Relaxed crystal structures

Cd3GaSb3 (P-6m2), relaxed in r2SCAN+rVV10:
{"group": "P-6m2", "cell": {"a": 4.681, "c": 10.386}, "sites": [["Cd", "1a", 0, 0, 0], ["Cd", "2h", "1/3", "2/3", 0.2416], ["Ga", "1d", "1/3", "2/3", 0.5], ["Sb", "1b", 0, 0, 0.5], ["Sb", "2i", "2/3", "1/3", 0.1458]]}

Cd3GaSb3 (C2221), relaxed in r2SCAN+rVV10:
{"group": "C222_1", "cell": {"a": 19.753, "b": 6.471, "c": 6.419}, "sites": [["Cd", "4a", 0.106, 0, 0], ["Cd", "4a", 0.4179, 0, 0], ["Cd", "4a", 0.5713, 0, 0], ["Ga", "4a", 0.7537, 0, 0], ["Sb", "4b", 0, 0.7985, 0.25], ["Sb", "8c", 0.1763, 0.2713, 0.2561]]}

Cd3GaSb3 (Cc), relaxed in r2SCAN+rVV10:
{"group": "Cc", "cell": {"a": 7.996, "b": 13.883, "c": 7.943, "beta": 109.79}, "sites": [["Ga", "4a", 0, 0.9125, 0.005], ["Cd", "4a", 0.0139, 0.5924, 0.0095], ["Cd", "4a", -0.0225, 0.2187, -0.0351], ["Cd", "4a", 0.2998, 0.9241, 0.7532], ["Sb", "4a", 0.3551, 0.8926, 0.119], ["Sb", "4a", 0.3822, 0.5631, 0.1466], ["Sb", "4a", 0.3446, 0.2588, 0.0909]]}

Cd3GaSb3 (P-1), relaxed in r2SCAN+rVV10:
{"group": "P-1", "cell": {"a": 4.502, "b": 7.998, "c": 11.864, "alpha": 78.63, "beta": 91.51, "gamma": 91.16}, "sites": [["Cd", "2i", 0.0067, 0.297, 0.1113], ["Cd", "2i", 0.4128, 0.3523, 0.3809], ["Cd", "2i", 0.4976, 0.1976, 0.8943], ["Ga", "2i", 0.0472, 0.172, 0.5815], ["Sb", "1a", 0, 0, 0], ["Sb", "1e", 0.5, 0.5, 0], ["Sb", "2i", 0.1015, 0.8376, 0.6508], ["Sb", "2i", 0.4379, 0.7025, 0.3429]]}

Cd3GaSb3 (Cm), relaxed in r2SCAN+rVV10:
{"group": "Cm", "cell": {"a": 20.523, "b": 4.591, "c": 9.068, "beta": 104.53}, "sites": [["Ga", "2a", 0, 0, 0], ["Ga", "2a", 0.0182, 0, 0.5067], ["Sb", "2a", 0.0835, 0, 0.2816], ["Sb", "2a", 0.0847, 0, 0.8023], ["Cd", "2a", 0.161, 0.5, 0.2936], ["Cd", "2a", 0.165, 0.5, 0.8817], ["Cd", "2a", 0.1828, 0, 0.6131], ["Sb", "2a", 0.2717, 0.5, 0.1527], ["Sb", "2a", 0.2557, 0.5, 0.6167], ["Cd", "2a", 0.3603, 0.5, 0.4754], ["Cd", "2a", 0.3383, 0.5, 0.91], ["Cd", "2a", 0.357, 0, 0.136], ["Sb", "2a", 0.4427, 0, 0.4324], ["Sb", "2a", 0.4299, 0, 0.8842]]}

Cd3GaSb3 (C2221), relaxed in r2SCAN+rVV10:
{"group": "C222_1", "cell": {"a": 20.265, "b": 6.329, "c": 6.36}, "sites": [["Cd", "4a", 0.073, 0, 0], ["Cd", "4a", 0.4166, 0, 0], ["Cd", "4a", 0.6286, 0, 0], ["Ga", "4a", 0.2548, 0, 0], ["Sb", "4b", 0, 0.7334, 0.25], ["Sb", "8c", 0.1729, 0.1878, 0.2905]]}

Cd3GaSb3 (Pnma), relaxed in r2SCAN+rVV10:
{"group": "Pnma", "cell": {"a": 13.131, "b": 4.508, "c": 14.228}, "sites": [["Ga", "4c", 0.2784, 0.25, 0.2429], ["Cd", "4c", 0.2514, 0.75, 0.4604], ["Cd", "4c", 0.521, 0.75, 0.3965], ["Cd", "4c", 1.0181, 0.75, 0.3868], ["Sb", "4c", 0.1673, 0.75, 0.2469], ["Sb", "4c", 0.3997, 0.25, 0.0967], ["Sb", "4c", 0.3798, 0.25, 0.4107]]}

Cd3GaSb3 (P212121), relaxed in r2SCAN+rVV10:
{"group": "P2_12_12_1", "cell": {"a": 13.912, "b": 9.1, "c": 6.543}, "sites": [["Ga", "4a", 0.321, 0.1215, 0.0339], ["Cd", "4a", 0.3294, 0.6259, 0.0122], ["Cd", "4a", 0.5391, 0.8279, -0.0006], ["Cd", "4a", 0.5235, 0.412, -0.013], ["Sb", "4a", 0.1739, 0.1106, 0.2909], ["Sb", "4a", 0.1788, 0.6414, 0.3006], ["Sb", "4a", 0.5019, 0.1204, 0.1828]]}

Cd3GaSb3 (P21/c), relaxed in r2SCAN+rVV10:
{"group": "P2_1/c", "cell": {"a": 7.98, "b": 14.087, "c": 7.809, "beta": 110.17}, "sites": [["Ga", "4e", 0.8581, 0.8083, 0.6246], ["Cd", "4e", 0.3746, 0.8449, 0.1484], ["Cd", "4e", 0.1039, 0.0068, 0.8529], ["Cd", "4e", 0.6719, 0.0708, 0.4377], ["Sb", "4e", 0.7215, -0.0384, 0.7488], ["Sb", "4e", 0.7454, 0.6616, 0.7679], ["Sb", "4e", 0.2104, 0.6911, 0.2724]]}

Cd3GaSb3 (P21/c), relaxed in r2SCAN+rVV10:
{"group": "P2_1/c", "cell": {"a": 9.107, "b": 6.554, "c": 14.617, "beta": 108.65}, "sites": [["Ga", "4e", 0.838, 0.7837, 0.1781], ["Cd", "4e", 0.3363, 0.7593, 0.1714], ["Cd", "4e", 0.0247, 0.7539, 0.967], ["Cd", "4e", 0.439, 0.7347, 0.9723], ["Sb", "4e", 0.929, 0.0433, 0.3254], ["Sb", "4e", 0.3954, 0.0453, 0.3223], ["Sb", "4e", 0.7449, 0.9306, 0.996]]}

Cd3GaSb3 (Pna21), relaxed in r2SCAN+rVV10:
{"group": "Pna2_1", "cell": {"a": 9.152, "b": 13.83, "c": 6.579}, "sites": [["Ga", "4a", 0.118, 0.0741, 0.02], ["Cd", "4a", 0.6317, 0.0895, 0.0154], ["Cd", "4a", 0.8736, 0.2568, 0.032], ["Cd", "4a", 0.8742, 0.2629, 0.5595], ["Sb", "4a", 0.1142, 0.9196, 0.2682], ["Sb", "4a", 0.6357, 0.9344, 0.2983], ["Sb", "4a", 0.1226, 0.2293, 0.2856]]}

Cd3GaSb3 (P42/ncm), relaxed in r2SCAN+rVV10:
{"group": "P4_2/ncm", "origin": 2, "cell": {"a": 6.562, "c": 19.533}, "sites": [["Cd", "4e", 0.25, 0.25, 0.0765], ["Cd", "8f", 0.75, 0.25, 0.0943], ["Ga", "4e", 0.25, 0.25, 0.2509], ["Sb", "4c", 0, 0, 0.5], ["Sb", "8i", 0.0037, 0.0037, 0.1765]]}

Cd3GaSb3 (Pna21), relaxed in r2SCAN+rVV10:
{"group": "Pna2_1", "cell": {"a": 19.007, "b": 6.54, "c": 6.57}, "sites": [["Cd", "4a", 0.1606, 0.1991, 0], ["Cd", "4a", 0.1598, 0.7609, 0.4282], ["Cd", "4a", 0.1684, 0.3095, 0.5485], ["Ga", "4a", 0.0009, 0.7556, -0.0023], ["Sb", "4a", 0.0735, 0.4724, 0.2209], ["Sb", "4a", 0.0769, 0.9762, 0.7174], ["Sb", "4a", 0.2433, 0.5676, 0.8055]]}

Cd3GaSb3 (P21), relaxed in r2SCAN+rVV10:
{"group": "P2_1", "cell": {"a": 7.894, "b": 7.579, "c": 7.845, "beta": 118.18}, "sites": [["Ga", "2a", 0.9696, 0.01, 0.3632], ["Cd", "2a", 0.3013, 0.0023, 0.99], ["Cd", "2a", 0.779, 0.094, 0.8541], ["Cd", "2a", 0.6165, 0.752, 0.6698], ["Sb", "2a", 0.0234, 0.3614, 0.3282], ["Sb", "2a", 0.3376, 0.3732, 0.9392], ["Sb", "2a", 0.7127, 0.3937, 0.6392]]}

Cd3GaSb3 (P21/c), relaxed in r2SCAN+rVV10:
{"group": "P2_1/n", "cell": {"a": 13.511, "b": 7.431, "c": 8.102, "beta": 87.1}, "sites": [["Ga", "4e", 0.1832, 0.8688, 0.3143], ["Cd", "4e", 0.153, 0.3449, 0.6591], ["Cd", "4e", -0.0068, 0.3734, 0.1971], ["Cd", "4e", 0.878, 0.0114, 0.1459], ["Sb", "4e", 0.1589, 0.2232, 0.3361], ["Sb", "4e", 0.1939, 0.727, 0.6155], ["Sb", "4e", 0.0323, 0.7553, 0.1438]]}

Cd3GaSb3 (P21/c), relaxed in r2SCAN+rVV10:
{"group": "P2_1/c", "cell": {"a": 8.104, "b": 7.43, "c": 16.105, "beta": 123.09}, "sites": [["Ga", "4e", 0.1311, 0.8688, 0.8168], ["Cd", "4e", 0.204, 0.3735, 0.0069], ["Cd", "4e", 0.5061, 0.3447, 0.847], ["Cd", "4e", 0.7323, -0.0116, 0.878], ["Sb", "4e", 0.1772, 0.2234, 0.8411], ["Sb", "4e", 0.1116, 0.7554, 0.9677], ["Sb", "4e", 0.4215, 0.7269, 0.8061]]}

Cd3GaSb3 (P21/c), relaxed in r2SCAN+rVV10:
{"group": "P2_1/c", "cell": {"a": 7.471, "b": 13.579, "c": 7.852, "beta": 92.08}, "sites": [["Ga", "4e", 0.8786, 0.1949, 0.344], ["Cd", "4e", 0.3856, 0.1165, 0.6437], ["Cd", "4e", 0.109, 1.0021, 0.1718], ["Cd", "4e", 0.4132, 0.1455, 0.0308], ["Sb", "4e", 0.2349, 0.1906, 0.3401], ["Sb", "4e", 0.7586, 0.1593, 0.6496], ["Sb", "4e", 0.7246, 0.0436, 0.1566]]}

Cd3GaSb3 (Pca21), relaxed in r2SCAN+rVV10:
{"group": "Pca2_1", "cell": {"a": 7.386, "b": 14.735, "c": 7.243}, "sites": [["Cd", "4a", 0.1186, 0.2281, 0], ["Cd", "4a", 0.146, 0.4098, 0.4783], ["Cd", "4a", 0.2468, 0.6763, 0.8658], ["Ga", "4a", 0.1077, 0.9323, 0.9971], ["Sb", "4a", 0.0106, 0.5779, 0.6118], ["Sb", "4a", 0.0086, 0.2288, 0.6152], ["Sb", "4a", 0.0627, 0.9261, 0.6339]]}
